Relaxed structures from a DFT study of an O vacancy holding one H in amorphous In-Ga-Zn oxide (In:Ga:Zn = 1:3:6)

They can include metastable forms and reference structures, such as a clean host or a free molecule. Learned potentials proposed many of the starting structures, and made any amorphous part.

A periodic cell (Ga21HIn7O83Zn42, charge +1), relaxed in r2SCAN:
154
Lattice="12.3624 0 0 0 12.3624 0 0 0 12.3624" pbc="T T T"
Zn 10.352 8.396 0.019
O 0.911 7.396 0.092
O 4.2 10.71 0.092
Zn 11.32 3.083 0.254
Ga 6.679 3.86 0.448
In 2.88 8.025 0.521
Ga 5.644 9.697 0.68
Zn 10.761 12.157 0.709
O 7.449 2.22 0.807
O 8.579 8.471 0.785
Ga 1.23 0.91 0.939
O 7.552 5.42 0.906
Zn 6.152 0.743 1.089
Zn 8.481 10.465 1.14
O 6.677 11.167 1.062
O 0.19 11.735 1.117
O 2.475 3.675 1.195
Zn 9.748 5.419 1.195
O 11.958 5.411 1.376
O 9.927 3.515 1.471
Zn 3.39 5.406 1.514
O 2.92 0.697 1.578
O 5.195 4.202 1.62
Ga 3.324 11.274 1.632
O 11.478 8.805 1.694
O 2.151 9.777 1.718
O 0.161 2.191 1.752
Ga 0.007 7.164 1.757
O 4.661 8.581 1.871
O 9.345 0.303 1.951
Ga 8.899 2.147 1.992
Ga 0.363 10.162 2.043
Zn 3.876 2.513 2.179
Zn 0.868 4.216 2.225
H 5.396 7.91 2.217
Ga 6.185 5.426 2.642
Zn 8.42 7.876 2.652
O 6.508 7.234 2.843
O 5.524 1.393 2.871
O 9.669 6.358 2.989
O 8.659 9.813 3.213
O 4.315 11.092 3.171
O 7.383 4.309 3.479
O 0.49 7.032 3.528
Ga 0.022 2.01 3.632
Zn 2.456 6.567 3.612
O 8.51 1.983 3.832
Zn 4.005 9.307 3.774
O 12.305 10.351 3.832
O 0.265 3.79 4.034
In 9.073 12.307 3.983
Ga 5.194 0.026 4.142
O 1.29 0.763 4.149
Zn 6.645 2.585 4.058
O 3.602 2.962 4.115
Ga 8.638 5.39 4.234
Zn 10.362 9.527 4.163
O 5.14 5.633 4.333
O 10.966 1.252 4.503
Zn 11.227 6.3 4.507
O 6.965 11.892 4.642
O 2.624 8.354 4.711
Zn 0.537 8.685 4.699
Zn 7.327 9.918 4.66
Ga 6.077 7.158 4.925
O 5.598 8.989 4.881
Ga 2.725 1.547 5.02
Zn 12.094 11.954 5.039
Ga 3.977 4.444 5.137
O 7.9 6.814 5.114
O 2.495 5.483 5.238
Zn 9.761 2.642 5.287
O 9.889 4.6 5.285
O 10.94 8.11 5.288
O 10.105 11.128 5.288
O 4.114 0.485 5.57
O 6.599 2.247 5.96
In 0.929 4.358 5.976
O 1.821 2.502 6.32
O 11.96 5.892 6.438
Zn 7.149 0.445 6.466
O 7.789 9.409 6.547
Ga 2.593 8.508 6.576
O 0.789 9.043 6.72
O 5.944 7.238 6.867
Zn 8.058 7.492 6.945
O 4.458 4.204 6.992
Zn 9.34 10.508 7.016
O 0.016 12.098 6.994
Zn 10.235 5.138 7.132
In 5.659 9.466 7.133
O 9.729 2.471 7.211
O 3.575 9.885 7.247
Ga 6.033 3.213 7.381
In 11.388 7.823 7.398
O 5.965 11.575 7.51
Zn 4.548 6.173 7.649
O 8.694 12.286 7.552
Zn 1.114 1.224 7.659
O 2.877 7.115 7.716
Zn 4.442 0.372 7.908
Zn 10.519 0.767 7.893
O 9.564 6.879 7.928
Ga 0.242 10.494 7.851
O 7.39 4.276 8.109
O 10.863 9.806 8.115
O 1.268 4.37 8.199
Zn 2.926 3.295 8.267
O 2.843 1.371 8.495
Zn 1.383 6.243 8.455
Ga 8.895 3.259 8.634
O 5.566 2.026 8.701
O 12.052 1.864 8.821
Zn 7.381 11.496 8.857
O 10.234 4.518 9.047
O 5.382 9.05 9.23
Zn 12.069 3.736 9.288
O 12.33 7.144 9.29
O 1.227 10.267 9.35
In 3.328 10.017 9.384
O 4.959 5.92 9.549
O 8.432 9.975 9.512
Zn 6.864 5.384 9.592
O 10.603 12.105 9.675
O 4.066 11.869 9.801
Zn 9.743 6.343 9.903
Ga 10.182 10.307 10.029
O 8.249 2.381 10.112
Zn 7.146 8.726 10.077
O 7.834 6.842 10.301
Ga 6.342 1.99 10.379
O 3.198 3.494 10.351
Zn 0.69 8.623 10.445
O 7.021 0.109 10.512
Zn 12.129 0.888 10.476
Zn 3.22 1.207 10.459
Zn 4.642 7.63 10.509
O 2.87 8.511 10.818
In 9.046 0.602 10.944
Ga 4.364 4.767 10.895
O 6.102 3.941 11.04
O 11.27 9.216 10.961
O 0.059 4.022 11.241
Zn 5.3 11.836 11.259
O 1.454 1.307 11.484
O 5.089 1.426 11.741
Zn 1.825 3.355 11.721
Zn 12.183 5.892 11.684
O 10.287 6.42 11.811
O 6.066 8.404 11.804
O 10.788 1.384 11.861
O 9.504 11.136 11.97
O 3.926 6.101 12.096
Zn 7.517 7.073 12.258

A periodic cell (Ga21HIn7O83Zn42, charge +1), relaxed in HSE06:
154
Lattice="12.3624 0 0 0 12.3624 0 0 0 12.3624" pbc="T T T"
Zn 10.368 8.388 0.018
O 0.916 7.383 0.096
O 4.206 10.719 0.091
Zn 11.314 3.059 0.252
Ga 6.678 3.869 0.458
In 2.866 8.024 0.519
Ga 5.636 9.697 0.671
Zn 10.748 12.167 0.721
O 7.448 2.239 0.832
O 8.591 8.459 0.784
Ga 1.226 0.901 0.941
O 7.554 5.422 0.911
O 6.673 11.159 1.05
Zn 6.167 0.747 1.094
Zn 8.468 10.444 1.133
O 0.18 11.736 1.117
O 2.471 3.676 1.202
Zn 9.746 5.418 1.209
O 11.958 5.422 1.398
O 9.93 3.513 1.465
Zn 3.403 5.402 1.489
O 2.909 0.686 1.58
O 5.198 4.221 1.623
Ga 3.327 11.271 1.625
O 11.499 8.803 1.684
O 2.149 9.783 1.7
O 0.164 2.183 1.754
Ga 0.027 7.169 1.764
O 4.658 8.585 1.862
O 9.348 0.326 1.97
Ga 8.898 2.162 2.005
Ga 0.367 10.166 2.035
Zn 3.868 2.514 2.19
Zn 0.86 4.21 2.229
H 5.374 7.918 2.204
Zn 8.405 7.867 2.65
Ga 6.184 5.429 2.657
O 6.498 7.231 2.848
O 5.523 1.394 2.873
O 9.663 6.354 3.004
O 8.655 9.792 3.216
O 4.318 11.094 3.16
O 7.376 4.314 3.491
O 0.491 7.049 3.534
Ga 0.025 2.008 3.632
Zn 2.457 6.594 3.632
O 8.516 1.994 3.843
Zn 4.02 9.317 3.782
O 12.305 10.355 3.821
O 0.27 3.78 4.039
In 9.069 12.329 3.984
Ga 5.192 0.027 4.131
Zn 6.648 2.582 4.07
O 3.611 2.962 4.127
O 1.292 0.772 4.155
Ga 8.633 5.388 4.242
Zn 10.367 9.541 4.154
O 5.137 5.638 4.344
O 10.969 1.261 4.503
Zn 11.222 6.322 4.508
O 6.966 11.901 4.631
O 2.631 8.373 4.719
Zn 0.542 8.702 4.701
Zn 7.327 9.927 4.662
Ga 6.077 7.161 4.927
O 5.602 8.988 4.89
Ga 2.727 1.552 5.023
Zn 12.095 11.962 5.034
Ga 3.979 4.445 5.143
O 7.892 6.807 5.115
O 2.494 5.471 5.231
Zn 9.772 2.648 5.303
O 9.876 4.602 5.297
O 10.941 8.128 5.294
O 10.094 11.143 5.266
O 4.109 0.479 5.551
O 6.587 2.241 5.971
In 0.932 4.361 5.965
O 1.817 2.51 6.314
O 11.965 5.89 6.426
Zn 7.134 0.433 6.465
Ga 2.595 8.515 6.58
O 7.783 9.415 6.55
O 0.795 9.049 6.715
O 5.945 7.248 6.866
Zn 8.065 7.501 6.931
O 4.465 4.203 6.992
Zn 9.344 10.513 6.996
O 0.026 12.09 6.99
Zn 10.24 5.153 7.135
In 5.66 9.459 7.141
O 9.725 2.464 7.226
O 3.584 9.873 7.266
Ga 6.032 3.208 7.389
In 11.388 7.831 7.386
O 5.96 11.562 7.512
O 8.691 12.28 7.541
Zn 1.106 1.233 7.65
Zn 4.555 6.179 7.651
O 2.878 7.107 7.692
Ga 0.248 10.491 7.843
Zn 4.444 0.365 7.923
Zn 10.515 0.763 7.9
O 9.573 6.891 7.92
O 7.388 4.259 8.124
O 10.868 9.812 8.101
O 1.256 4.367 8.188
Zn 2.917 3.296 8.266
Zn 1.378 6.239 8.422
O 2.84 1.372 8.485
Ga 8.896 3.254 8.644
O 5.571 2.025 8.71
O 12.055 1.855 8.83
Zn 7.391 11.489 8.847
O 10.231 4.517 9.043
O 12.341 7.173 9.239
O 5.381 9.044 9.232
Zn 12.067 3.729 9.293
O 1.239 10.266 9.335
In 3.333 10.009 9.39
O 4.963 5.914 9.547
O 8.431 9.968 9.517
Zn 6.86 5.372 9.605
O 10.587 12.098 9.676
O 4.05 11.861 9.802
Zn 9.743 6.341 9.899
Ga 10.18 10.299 10.007
O 8.257 2.366 10.118
Zn 7.145 8.716 10.076
O 7.836 6.834 10.299
Zn 3.201 1.199 10.442
Ga 6.354 1.983 10.381
O 3.197 3.494 10.354
Zn 0.677 8.631 10.42
O 7.032 0.104 10.502
Zn 12.122 0.882 10.48
Zn 4.641 7.623 10.522
O 2.879 8.524 10.83
In 9.046 0.582 10.942
Ga 4.368 4.761 10.886
O 11.259 9.217 10.948
O 6.101 3.94 11.052
O 0.061 4.012 11.25
Zn 5.298 11.844 11.246
O 1.453 1.3 11.49
O 5.117 1.419 11.744
Zn 1.829 3.344 11.727
Zn 12.178 5.868 11.727
O 10.294 6.415 11.81
O 6.072 8.405 11.807
O 10.778 1.372 11.852
O 9.499 11.142 11.984
O 3.92 6.1 12.071
Zn 7.526 7.071 12.255

A periodic cell (Ga21HIn7O83Zn42, charge +1), relaxed in r2SCAN:
154
Lattice="12.3624 0 0 0 12.3624 0 0 0 12.3624" pbc="T T T"
Zn 10.346 8.457 0.007
O 4.168 10.703 0.097
Zn 11.279 3.104 0.234
O 0.971 7.418 0.184
Ga 6.637 3.841 0.414
In 2.897 8.18 0.464
Ga 5.579 9.614 0.74
Zn 10.713 12.206 0.714
O 7.4 2.219 0.819
O 8.573 8.481 0.791
O 7.517 5.44 0.877
Ga 1.209 0.954 0.961
Zn 6.129 0.701 1.097
Zn 8.444 10.482 1.143
O 6.621 11.114 1.096
O 2.474 3.666 1.179
O 0.125 11.818 1.182
Zn 9.817 5.482 1.304
O 9.879 3.562 1.432
Zn 3.373 5.422 1.518
O 11.937 5.49 1.466
O 2.897 0.717 1.589
O 5.208 4.262 1.615
Ga 3.302 11.289 1.639
O 0.137 2.254 1.748
O 11.443 8.846 1.697
O 2.066 9.856 1.712
Ga 0.022 7.238 1.81
O 4.516 8.496 1.767
O 9.316 0.373 1.952
Ga 8.861 2.203 1.996
Ga 0.299 10.218 2.04
Zn 3.861 2.525 2.173
Zn 0.881 4.253 2.217
Ga 6.367 5.493 2.47
Zn 8.48 7.951 2.654
O 5.486 1.399 2.863
O 9.575 6.369 3.15
O 6.707 7.18 3.082
O 8.766 9.876 3.195
O 4.289 11.084 3.171
O 7.316 4.336 3.537
Ga 12.357 2.06 3.624
Zn 2.273 6.497 3.626
O 0.385 7.185 3.639
Zn 4.144 9.188 3.585
H 4.281 5.986 3.655
O 8.496 2.036 3.838
O 12.293 10.345 3.867
In 9.101 0.003 3.979
Zn 6.606 2.586 4.042
O 0.277 3.825 4.046
Ga 5.173 0.012 4.132
O 1.249 0.787 4.134
O 3.557 2.953 4.118
O 4.994 5.612 4.239
Zn 10.438 9.534 4.251
Ga 8.491 5.429 4.403
O 10.947 1.313 4.517
Zn 11.128 6.399 4.579
O 2.75 8.284 4.638
Zn 7.397 10.019 4.574
O 6.977 11.967 4.617
Zn 0.853 8.858 4.673
O 5.72 9.128 4.765
Ga 6.02 7.249 4.911
Ga 2.696 1.523 5.019
Zn 12.084 12.014 5.039
Ga 3.873 4.368 5.217
Zn 9.712 2.685 5.316
O 2.458 5.497 5.333
O 10.127 11.184 5.298
O 9.816 4.631 5.367
O 10.434 8.062 5.495
O 4.101 0.487 5.567
O 7.578 6.508 5.591
O 6.591 2.266 5.954
In 0.868 4.346 6.019
O 1.838 2.505 6.339
O 11.93 5.912 6.427
Zn 7.154 0.468 6.456
O 4.946 7.43 6.461
Ga 2.922 8.248 6.512
O 7.796 9.454 6.488
Zn 8.689 7.75 6.569
O 0.845 8.932 6.646
O 4.449 4.182 7.01
In 5.649 9.514 7.02
Zn 9.373 10.548 7.019
O 0.094 12.074 6.96
O 9.717 2.471 7.239
Zn 10.198 5.165 7.197
O 3.54 9.863 7.16
Ga 6.036 3.2 7.395
In 11.529 7.789 7.464
O 5.968 11.59 7.481
O 8.688 12.298 7.56
Zn 1.122 1.207 7.676
Zn 4.418 6.105 7.728
Ga 0.345 10.438 7.731
Zn 4.437 0.368 7.917
Zn 10.505 0.782 7.92
O 2.762 7.111 7.936
O 9.682 6.925 8.012
O 7.375 4.25 8.143
O 10.935 9.807 8.075
O 1.194 4.32 8.218
Zn 2.878 3.268 8.328
O 2.832 1.348 8.547
Zn 1.343 6.153 8.631
O 5.554 1.997 8.691
Ga 8.876 3.242 8.668
O 12.048 1.841 8.828
Zn 7.368 11.47 8.841
O 10.204 4.504 9.099
O 5.438 8.991 9.104
Zn 12.015 3.7 9.346
In 3.335 9.966 9.264
O 1.241 10.253 9.287
O 12.307 7.069 9.478
O 8.482 9.969 9.459
Zn 6.896 5.381 9.61
O 5.002 5.944 9.559
O 10.6 12.098 9.674
O 4.079 11.8 9.773
Zn 9.789 6.372 9.95
Ga 10.25 10.279 9.927
Zn 7.182 8.706 9.988
O 8.216 2.341 10.128
O 3.169 3.574 10.333
O 7.863 6.838 10.309
Ga 6.311 1.946 10.373
Zn 0.726 8.662 10.431
O 6.997 0.062 10.506
Zn 12.123 0.863 10.486
Zn 3.209 1.101 10.497
Zn 4.664 7.668 10.49
O 2.866 8.525 10.752
In 9.026 0.556 10.935
Ga 4.351 4.814 10.91
O 6.07 3.929 11.022
O 11.312 9.266 10.969
O 0.051 4.068 11.28
Zn 5.295 11.759 11.258
O 1.445 1.302 11.491
O 5.049 1.38 11.715
Zn 1.823 3.359 11.707
Zn 12.2 5.97 11.688
O 6.077 8.45 11.739
O 10.765 1.407 11.832
O 10.299 6.464 11.877
O 9.485 11.14 12.006
O 3.88 6.126 12.109
Zn 7.518 7.123 12.23

A periodic cell (Ga21HIn7O83Zn42, charge +1), relaxed in HSE06:
154
Lattice="12.3624 0 0 0 12.3624 0 0 0 12.3624" pbc="T T T"
Zn 10.363 8.458 0.005
O 4.165 10.708 0.085
Zn 11.273 3.075 0.241
O 0.987 7.391 0.209
Ga 6.635 3.844 0.415
In 2.886 8.191 0.451
Ga 5.565 9.614 0.721
Zn 10.696 12.221 0.739
O 7.399 2.236 0.844
O 8.585 8.466 0.789
O 7.517 5.439 0.875
Ga 1.205 0.945 0.968
Zn 6.137 0.708 1.101
Zn 8.422 10.457 1.147
O 6.607 11.109 1.077
O 2.474 3.663 1.185
O 0.115 11.821 1.185
Zn 9.818 5.481 1.316
O 9.88 3.564 1.432
Zn 3.387 5.419 1.504
O 11.938 5.499 1.498
O 2.888 0.704 1.589
O 5.215 4.276 1.615
Ga 3.306 11.283 1.627
O 4.496 8.506 1.745
O 11.463 8.845 1.688
O 2.061 9.863 1.693
O 0.141 2.248 1.754
Ga 0.04 7.245 1.83
O 9.32 0.406 1.984
Ga 8.854 2.225 2.018
Ga 0.302 10.224 2.034
Zn 3.849 2.522 2.187
Zn 0.886 4.249 2.229
Ga 6.381 5.49 2.465
Zn 8.46 7.94 2.651
O 5.482 1.401 2.864
O 6.684 7.173 3.081
O 9.565 6.367 3.157
O 8.75 9.852 3.196
O 4.296 11.082 3.153
O 7.318 4.34 3.538
Ga 12.358 2.063 3.629
Zn 4.159 9.189 3.576
H 4.306 5.962 3.668
Zn 2.278 6.511 3.653
O 0.386 7.2 3.651
O 8.497 2.053 3.859
O 12.296 10.346 3.857
In 9.095 0.034 3.99
Ga 5.166 0.011 4.118
O 1.249 0.798 4.133
Zn 6.603 2.59 4.054
O 3.561 2.953 4.133
O 0.285 3.819 4.056
Zn 10.435 9.544 4.23
O 4.997 5.602 4.269
Ga 8.489 5.426 4.408
O 10.949 1.327 4.524
Zn 11.127 6.407 4.582
O 2.763 8.294 4.647
Zn 7.39 10.031 4.579
O 6.976 11.976 4.605
Zn 0.87 8.874 4.672
O 5.721 9.121 4.769
Ga 6.019 7.246 4.916
Ga 2.693 1.525 5.023
Zn 12.087 12.02 5.029
Ga 3.872 4.363 5.231
Zn 9.723 2.697 5.337
O 2.46 5.486 5.346
O 10.12 11.196 5.265
O 9.809 4.639 5.376
O 4.09 0.476 5.544
O 10.435 8.075 5.488
O 7.58 6.512 5.582
O 6.569 2.265 5.964
In 0.873 4.346 6.017
O 1.832 2.508 6.336
O 11.935 5.907 6.421
Zn 7.129 0.462 6.452
O 4.96 7.437 6.469
Ga 2.935 8.248 6.513
O 7.79 9.455 6.49
Zn 8.688 7.752 6.558
O 0.847 8.934 6.64
O 0.124 12.064 6.942
O 4.452 4.18 7.02
In 5.649 9.509 7.024
Zn 9.374 10.557 6.985
Zn 10.204 5.178 7.203
O 3.547 9.853 7.174
O 9.707 2.476 7.26
Ga 6.033 3.198 7.406
In 11.523 7.8 7.432
O 5.962 11.578 7.478
O 8.684 12.296 7.537
Zn 1.115 1.213 7.671
Zn 4.423 6.107 7.727
Ga 0.359 10.436 7.711
Zn 4.441 0.364 7.935
Zn 10.486 0.791 7.938
O 2.765 7.101 7.918
O 9.688 6.936 8
O 10.94 9.821 8.047
O 7.372 4.238 8.159
O 1.179 4.316 8.214
Zn 2.868 3.27 8.343
O 2.827 1.35 8.548
Zn 1.329 6.155 8.593
O 5.563 1.991 8.697
Ga 8.873 3.244 8.689
O 12.046 1.829 8.837
Zn 7.381 11.464 8.824
O 10.201 4.504 9.102
O 5.44 8.994 9.102
In 3.336 9.96 9.264
O 1.251 10.265 9.268
Zn 12.011 3.693 9.354
O 12.304 7.122 9.389
O 8.484 9.965 9.461
Zn 6.895 5.38 9.619
O 5.009 5.945 9.558
O 10.577 12.09 9.677
O 4.068 11.789 9.772
Zn 9.807 6.381 9.944
Ga 10.256 10.265 9.876
Zn 7.184 8.695 9.978
O 8.224 2.324 10.139
O 3.167 3.591 10.337
O 7.876 6.833 10.305
Ga 6.324 1.934 10.373
Zn 0.707 8.675 10.381
O 7.009 0.054 10.49
Zn 12.112 0.853 10.492
Zn 3.189 1.075 10.49
Zn 4.663 7.667 10.494
O 2.864 8.535 10.75
In 9.023 0.529 10.944
Ga 4.356 4.819 10.905
O 6.067 3.928 11.029
O 11.3 9.276 10.95
Zn 5.302 11.759 11.244
O 0.053 4.051 11.294
O 1.445 1.291 11.5
O 5.075 1.367 11.714
Zn 1.831 3.344 11.712
O 6.081 8.45 11.736
O 10.756 1.392 11.826
Zn 12.203 5.925 11.778
O 10.318 6.465 11.876
O 9.471 11.155 12.047
O 3.88 6.131 12.094
Zn 7.527 7.123 12.222

A periodic cell (Ga21HIn7O83Zn42, charge +1), relaxed in r2SCAN:
154
Lattice="12.3624 0 0 0 12.3624 0 0 0 12.3624" pbc="T T T"
Zn 10.51 8.286 0.025
Zn 11.21 3.007 0.222
O 4.204 10.704 0.173
Ga 6.616 3.905 0.422
In 3.018 8.482 0.596
Zn 10.705 12.159 0.731
O 7.414 2.297 0.841
O 8.739 8.42 0.8
Ga 5.68 9.668 0.825
Ga 1.195 0.924 0.937
Zn 3.394 5.347 1.036
O 7.402 5.494 0.951
Zn 6.186 0.762 1.113
O 2.405 3.699 1.121
Zn 8.488 10.415 1.124
O 6.701 11.171 1.123
O 0.14 11.761 1.136
Zn 9.874 5.516 1.301
O 12.102 8.59 1.305
O 12.118 5.511 1.351
O 9.927 3.603 1.468
O 5.093 4.265 1.541
O 2.891 0.813 1.597
Ga 3.401 11.436 1.7
O 0.109 2.179 1.772
O 2.314 6.852 1.865
O 4.641 8.584 1.893
O 2.194 9.999 1.866
O 9.337 0.416 1.955
Ga 8.874 2.246 1.997
Ga 0.409 7.05 2.047
Ga 0.382 10.186 2.01
Zn 3.871 2.582 2.153
Zn 0.82 4.109 2.189
Ga 6.103 5.563 2.538
Zn 8.463 7.923 2.658
O 5.502 1.447 2.873
O 9.546 6.32 3.134
O 6.74 7.196 3.117
O 8.736 9.862 3.189
O 4.368 11.195 3.217
O 7.096 4.39 3.57
Ga 12.354 2.034 3.668
Zn 4.127 9.336 3.67
O 8.486 2.088 3.822
O 12.164 10.28 3.775
Zn 2.597 6.715 3.884
O 0.347 7.112 3.863
In 9.079 0.038 3.974
O 0.286 3.809 4.045
O 4.701 5.862 3.984
Zn 6.603 2.612 4.074
O 3.499 3.02 4.071
Ga 5.216 0.117 4.195
O 1.251 0.774 4.193
Zn 10.339 9.535 4.324
Ga 8.331 5.467 4.374
O 10.922 1.303 4.527
Zn 11.02 6.327 4.582
Zn 7.363 10.018 4.593
O 7.001 11.986 4.647
O 2.712 8.483 4.734
Zn 0.762 8.857 4.689
O 5.686 9.151 4.821
Ga 5.844 7.24 4.867
Ga 2.689 1.605 5.039
Zn 12.036 11.988 5.021
Ga 3.944 4.495 5.064
Zn 9.68 2.705 5.316
O 9.65 4.64 5.336
O 10.08 11.2 5.314
O 2.474 5.534 5.398
O 10.306 8.029 5.483
O 4.106 0.584 5.599
O 7.399 6.493 5.608
O 6.615 2.235 5.971
In 0.869 4.421 6.048
O 1.794 2.551 6.367
O 11.799 5.846 6.396
Zn 7.162 0.457 6.503
O 4.785 7.462 6.457
O 7.738 9.465 6.522
Zn 8.537 7.717 6.566
Ga 2.796 8.312 6.644
O 0.788 8.945 6.645
O 4.478 4.194 6.874
O 0.046 12.053 6.937
Zn 9.323 10.533 7.05
In 5.581 9.48 7.063
O 9.739 2.444 7.225
Zn 10.077 5.142 7.166
O 3.49 9.901 7.274
Ga 6.019 3.214 7.373
In 11.425 7.755 7.369
O 5.937 11.562 7.499
Zn 1.11 1.158 7.641
Zn 4.241 6.068 7.649
O 8.67 12.288 7.607
Ga 0.273 10.428 7.735
Zn 4.428 0.366 7.912
Zn 10.512 0.747 7.902
O 9.546 6.887 7.966
O 7.41 4.224 8.099
O 2.645 7.132 8.065
O 10.877 9.792 8.074
Zn 2.793 3.242 8.264
O 1.191 4.403 8.273
O 2.818 1.318 8.511
O 5.547 2.017 8.695
Ga 8.888 3.208 8.657
O 12.055 1.796 8.805
Zn 7.333 11.454 8.857
O 10.195 4.493 9.074
Zn 1.326 6.163 9.061
O 5.34 8.933 9.202
Zn 11.982 3.663 9.275
O 12.092 7.204 9.282
O 1.216 10.29 9.271
Zn 7.011 5.521 9.421
O 5.085 5.876 9.369
In 3.305 9.971 9.375
O 8.442 9.958 9.484
O 10.607 12.056 9.663
O 4.072 11.807 9.826
Zn 9.869 6.41 9.898
Ga 10.211 10.251 9.957
O 8.251 2.293 10.105
Zn 7.137 8.727 10.063
O 3.202 3.487 10.301
O 7.91 6.877 10.345
Zn 0.628 8.688 10.268
Ga 6.34 1.956 10.374
O 6.992 0.054 10.516
Zn 12.126 0.836 10.471
Zn 3.229 1.14 10.471
Zn 4.627 7.568 10.517
Ga 4.481 4.712 10.69
In 9.032 0.51 10.908
O 2.687 8.556 10.925
O 6.149 3.88 10.994
H 1.334 6.197 11.031
O 11.312 9.277 11.001
O 12.322 3.831 11.247
Zn 5.301 11.78 11.296
O 1.458 1.252 11.477
Zn 1.786 3.32 11.621
O 5.086 1.385 11.749
Zn 12.259 5.761 11.66
O 10.757 1.317 11.832
O 4.117 6.125 11.827
O 10.401 6.349 11.845
O 6.113 8.491 11.818
O 9.486 11.106 11.995
Zn 7.524 7.118 12.268

A periodic cell (Ga21HIn7O83Zn42, charge +1), relaxed in HSE06:
154
Lattice="12.3624 0 0 0 12.3624 0 0 0 12.3624" pbc="T T T"
Zn 10.479 8.296 0.054
O 4.216 10.733 0.14
Zn 11.226 3.074 0.155
Ga 6.598 3.896 0.429
In 2.979 8.401 0.583
Zn 10.708 12.226 0.733
O 8.695 8.438 0.803
Ga 5.654 9.661 0.769
Ga 1.199 0.922 0.927
O 7.412 2.302 0.853
O 7.369 5.485 0.958
Zn 6.202 0.746 1.104
O 2.388 3.686 1.142
Zn 3.397 5.324 1.094
Zn 8.48 10.42 1.112
O 6.692 11.147 1.101
O 0.131 11.772 1.14
Zn 9.856 5.507 1.346
O 9.926 3.594 1.424
O 12.048 5.523 1.433
O 11.968 8.622 1.435
O 2.89 0.785 1.575
O 5.094 4.246 1.568
O 0.1 2.17 1.747
Ga 3.389 11.401 1.661
O 4.612 8.591 1.842
O 2.16 9.977 1.776
O 2.284 6.833 1.901
O 9.341 0.43 1.97
Ga 8.88 2.256 1.992
Ga 0.365 10.201 2.025
Ga 0.378 7.075 2.051
Zn 3.869 2.554 2.161
Zn 0.778 4.107 2.171
Ga 6.118 5.538 2.561
Zn 8.438 7.927 2.658
O 5.518 1.428 2.868
O 6.712 7.192 3.106
O 9.533 6.338 3.158
O 8.753 9.847 3.2
O 4.346 11.184 3.187
Ga -0.001 1.986 3.632
O 7.131 4.382 3.587
Zn 4.164 9.32 3.637
O 8.523 2.103 3.826
O 12.197 10.295 3.804
Zn 2.536 6.707 3.916
O 0.356 7.115 3.877
In 9.099 0.056 3.98
O 0.252 3.759 4.024
O 4.728 5.829 4.016
Zn 6.628 2.592 4.07
O 3.515 2.989 4.078
Ga 5.224 0.086 4.163
O 1.26 0.741 4.155
Zn 10.357 9.542 4.317
Ga 8.36 5.46 4.388
O 10.943 1.29 4.534
Zn 11.037 6.349 4.618
Zn 7.385 10.028 4.599
O 7.019 11.993 4.628
O 2.729 8.49 4.719
Zn 0.765 8.856 4.713
O 5.707 9.158 4.809
Ga 5.869 7.239 4.857
Ga 2.699 1.556 5.009
Ga 3.946 4.472 5.062
Zn 12.059 11.976 5.053
Zn 9.727 2.725 5.31
O 9.713 4.672 5.345
O 10.081 11.208 5.306
O 2.452 5.468 5.372
O 10.338 8.042 5.51
O 4.115 0.544 5.564
O 7.428 6.498 5.595
O 6.611 2.228 5.969
In 0.85 4.337 5.969
O 1.781 2.491 6.311
O 4.842 7.481 6.441
Zn 7.162 0.447 6.494
O 11.881 5.849 6.455
O 7.758 9.462 6.526
Zn 8.551 7.711 6.57
Ga 2.839 8.366 6.605
O 0.798 8.939 6.665
O 4.472 4.182 6.885
Zn 9.34 10.541 7.043
O 0.082 12.017 6.971
In 5.609 9.486 7.055
O 9.745 2.45 7.221
Zn 10.135 5.157 7.19
O 3.52 9.927 7.275
Ga 6.021 3.198 7.369
In 11.402 7.792 7.405
O 5.956 11.559 7.492
Zn 1.096 1.175 7.639
Zn 4.324 6.096 7.633
O 8.682 12.29 7.606
Ga 0.307 10.402 7.788
Zn 4.426 0.334 7.9
Zn 10.509 0.753 7.917
O 9.569 6.892 7.984
O 2.705 7.145 7.962
O 7.4 4.208 8.106
O 10.891 9.795 8.086
Zn 2.85 3.228 8.211
O 1.19 4.298 8.184
O 2.821 1.315 8.478
Zn 1.232 6.15 8.491
Ga 8.886 3.203 8.645
O 5.545 2.016 8.694
O 12.048 1.806 8.823
Zn 7.349 11.443 8.853
O 10.191 4.477 9.083
O 5.381 8.939 9.154
Zn 12.001 3.679 9.297
O 12.172 7.09 9.264
O 1.23 10.157 9.318
O 5.055 5.872 9.393
In 3.329 9.954 9.376
Zn 6.959 5.437 9.49
O 8.45 9.957 9.503
O 10.611 12.047 9.675
O 4.051 11.808 9.804
Zn 9.799 6.357 9.928
Zn 7.147 8.695 10.031
Ga 10.214 10.242 9.969
O 8.253 2.29 10.096
O 3.19 3.465 10.283
O 7.871 6.837 10.336
Zn 3.219 1.157 10.433
Ga 6.349 1.951 10.363
Zn 0.647 8.535 10.36
O 7.009 0.058 10.505
Zn 12.122 0.823 10.472
Zn 4.646 7.564 10.533
Ga 4.443 4.699 10.699
In 9.039 0.511 10.899
O 2.863 8.538 10.908
O 6.134 3.891 10.997
O 11.272 9.192 10.962
O 0.024 4.024 11.25
Zn 5.294 11.802 11.261
O 1.445 1.28 11.471
Zn 1.799 3.33 11.636
O 5.111 1.393 11.736
Zn 12.199 5.915 11.735
O 10.754 1.372 11.804
O 4.03 6.074 11.839
H 0.929 7.143 11.766
O 6.107 8.467 11.791
O 10.292 6.353 11.879
O 9.51 11.139 12.009
Zn 7.53 7.107 12.266
